Relaxed crystal structures

RbScTeSe (R3m), relaxed in r2SCAN+rVV10:
{"group": "R3m", "cell": {"a": 4.141, "c": 24.417}, "sites": [["Rb", "3a", 0, 0, 0], ["Sc", "3a", 0, 0, 0.511], ["Te", "3a", 0, 0, 0.775], ["Se", "3a", 0, 0, 0.2349]]}

K2HfTe3 (C2/m), relaxed in r2SCAN+rVV10:
{"group": "C2/m", "cell": {"a": 7.698, "b": 13.351, "c": 8.442, "beta": 108.05}, "sites": [["Hf", "4g", 0, 0.1694, 0], ["K", "2b", 0, 0.5, 0], ["K", "2c", 0, 0, 0.5], ["K", "4h", 0, 0.3504, 0.5], ["Te", "4i", 0.1915, 0, 0.2001], ["Te", "8j", 0.2596, 0.3111, 0.208]]}

RbScTe2 (P63/mmc), relaxed in r2SCAN+rVV10:
{"group": "P6_3/mmc", "cell": {"a": 4.295, "c": 16.809}, "sites": [["Sc", "2a", 0, 0, 0], ["Rb", "2d", "1/3", "2/3", 0.75], ["Te", "4f", "1/3", "2/3", 0.0958]]}

RbScTe2 (I4/mcm), relaxed in r2SCAN+rVV10:
{"group": "I4/mcm", "cell": {"a": 8.859, "c": 7.484}, "sites": [["Rb", "4a", 0, 0, 0.25], ["Sc", "4b", 0, 0.5, 0.25], ["Te", "8h", 0.1671, 0.6671, 0]]}
